Relaxed surfaces of TiCu3Al (P21/m)

Miller indices refer to the conventional cell with roughly a = 7.3 Å, b = 4.2 Å, c = 9.0 Å, beta = 105.5°. A slab's termination, or an adsorbate's site, needn't be the most stable one. Unless it was free, the lattice is the bulk crystal's, which may come from another functional.

A (102) slab (16 Al, 48 Cu and 16 Ti atoms, net moment 13.9 μB), relaxed in r2SCAN with the first 33 atoms held:
80
Lattice="4.1897 0 0 0 19.501 0 0 0 28.3208" pbc="T T F"
Cu 3.142 5.525 11.543
Cu 1.047 12.065 11.599
Ti 3.142 2.831 11.675
Cu 1.047 14.572 12.097
Cu 3.142 10.569 12.2
Ti 3.142 7.938 12.358
Cu 1.047 17.204 12.398
Al 3.142 13.056 12.719
Al 1.047 0.283 12.766
Ti 1.047 5.4 13.127
Cu 3.142 15.636 13.086
Cu 1.047 2.769 13.285
Cu 3.142 18.268 13.387
Ti 1.047 10.508 13.81
Cu 3.142 1.274 13.886
Cu 1.047 7.814 13.942
Cu 1.047 13.13 14.204
Al 3.142 3.816 14.257
Cu 3.142 6.371 14.511
Al 1.047 15.685 14.457
Cu 3.142 11.687 14.773
Cu 1.047 18.227 14.829
Ti 3.142 8.993 14.905
Cu 1.047 1.233 15.327
Cu 3.142 16.732 15.43
Cu 1.047 3.865 15.628
Ti 3.142 14.101 15.588
Al 3.142 19.218 15.949
Al 1.047 6.445 15.996
Cu 3.142 2.297 16.316
Ti 1.047 11.563 16.357
Cu 1.047 8.931 16.515
Cu 3.142 4.929 16.618
Ti 1.047 17.59 7.487
Cu 1.047 0.78 7.979
Al 1.047 3.301 8.11
Cu 3.142 18.8 8.431
Ti 3.142 16.078 8.488
Cu 1.047 5.885 8.577
Cu 3.142 4.428 8.976
Cu 1.047 8.412 9.048
Ti 3.142 1.78 9.098
Cu 1.047 10.988 9.287
Al 3.142 6.974 9.466
Al 1.047 13.601 9.589
Cu 3.142 9.556 9.786
Ti 1.047 18.644 9.908
Cu 1.047 16.035 10.015
Cu 3.142 12.115 10.115
Ti 1.047 4.337 10.589
Cu 3.142 14.559 10.643
Cu 1.047 1.627 10.702
Al 3.142 17.102 11.027
Cu 1.047 6.961 11.066
Cu 3.142 0.182 11.237
Al 1.047 9.523 11.246
Cu 3.142 7.477 17.058
Cu 1.047 13.991 17.134
Ti 1.047 16.688 17.057
Cu 1.047 19.299 17.402
Al 3.142 10 17.467
Cu 3.142 12.552 17.646
Al 1.047 2.399 17.818
Cu 3.142 17.841 17.983
Cu 1.047 4.895 18.143
Ti 3.142 15.157 18.144
Cu 3.142 3.463 18.576
Cu 1.047 7.4 18.565
Ti 3.142 0.742 18.69
Cu 1.047 9.979 18.923
Al 3.142 5.957 19.025
Al 1.047 12.578 19.238
Cu 3.142 8.535 19.409
Cu 3.142 11.12 19.666
Cu 1.047 15.134 19.739
Ti 1.047 17.835 19.659
Cu 1.047 0.827 20.108
Cu 3.142 13.649 20.154
Al 3.142 16.269 20.592
Cu 3.142 18.841 20.779

A (103) slab (20 Al, 60 Cu and 20 Ti atoms, net moment 17.3 μB), relaxed in r2SCAN:
100
Lattice="4.1897 0 0 0 25.8657 0 0 0 25.7963" pbc="T T F"
Ti 1.047 23.195 7.365
Al 1.047 2.546 7.501
Cu 1.047 0.033 7.629
Ti 1.047 18.11 7.583
Cu 1.047 5.149 7.669
Cu 1.047 10.298 7.744
Cu 1.047 7.685 7.84
Al 1.047 12.897 7.829
Cu 1.047 15.406 8.001
Cu 1.047 20.59 7.971
Cu 3.142 3.747 8.239
Cu 3.142 24.467 8.187
Cu 3.142 8.926 8.406
Al 3.142 6.311 8.475
Cu 3.142 11.519 8.458
Ti 3.142 1.125 8.624
Cu 3.142 14.061 8.564
Al 3.142 16.578 8.582
Cu 3.142 19.188 8.579
Ti 3.142 21.807 8.673
Ti 1.047 24.469 9.723
Ti 1.047 3.869 9.848
Al 1.047 9.077 9.842
Cu 1.047 11.622 9.964
Cu 1.047 16.844 10.034
Cu 1.047 6.518 10.057
Al 1.047 19.415 10.12
Cu 1.047 1.152 10.232
Cu 1.047 14.186 10.15
Cu 1.047 21.941 10.285
Cu 3.142 5.157 10.744
Cu 3.142 10.257 10.687
Al 3.142 12.813 10.856
Cu 3.142 15.414 10.886
Cu 3.142 17.993 10.899
Ti 3.142 2.449 11.049
Cu 3.142 25.659 10.957
Cu 3.142 20.541 11.061
Al 3.142 23.102 11.111
Ti 3.142 7.692 11.163
Ti 1.047 5.173 12.279
Ti 1.047 10.335 12.265
Al 1.047 15.628 12.281
Cu 1.047 18.164 12.346
Cu 1.047 13.025 12.38
Al 1.047 0.056 12.456
Cu 1.047 20.699 12.519
Cu 1.047 23.335 12.453
Cu 1.047 2.578 12.64
Cu 1.047 7.686 12.755
Cu 3.142 11.663 13.041
Cu 3.142 16.771 13.156
Al 3.142 19.293 13.34
Cu 3.142 21.879 13.343
Cu 3.142 24.515 13.277
Cu 3.142 6.323 13.417
Cu 3.142 1.185 13.451
Al 3.142 3.72 13.515
Ti 3.142 9.013 13.531
Ti 3.142 14.175 13.518
Ti 1.047 11.657 14.633
Ti 1.047 16.899 14.747
Al 1.047 22.112 14.685
Cu 1.047 24.673 14.735
Cu 1.047 19.555 14.84
Cu 1.047 1.355 14.897
Cu 1.047 3.935 14.911
Al 1.047 6.535 14.94
Cu 1.047 9.091 15.109
Cu 1.047 14.191 15.052
Cu 3.142 23.273 15.511
Cu 3.142 5.163 15.646
Cu 3.142 18.196 15.564
Cu 3.142 12.83 15.739
Al 3.142 25.799 15.676
Cu 3.142 2.504 15.763
Cu 3.142 7.726 15.833
Ti 3.142 15.479 15.948
Al 3.142 10.271 15.954
Ti 3.142 20.745 16.074
Ti 1.047 23.408 17.123
Cu 1.047 0.16 17.218
Al 1.047 2.771 17.215
Cu 1.047 5.287 17.232
Ti 1.047 18.223 17.172
Cu 1.047 7.83 17.339
Al 1.047 13.037 17.321
Cu 1.047 10.423 17.391
Cu 1.047 15.601 17.557
Cu 1.047 20.747 17.61
Cu 3.142 3.942 17.795
Cu 3.142 24.624 17.826
Al 3.142 6.451 17.967
Cu 3.142 11.664 17.956
Cu 3.142 9.051 18.053
Cu 3.142 14.199 18.128
Ti 3.142 1.238 18.214
Cu 3.142 19.315 18.167
Al 3.142 16.802 18.295
Ti 3.142 22.019 18.432
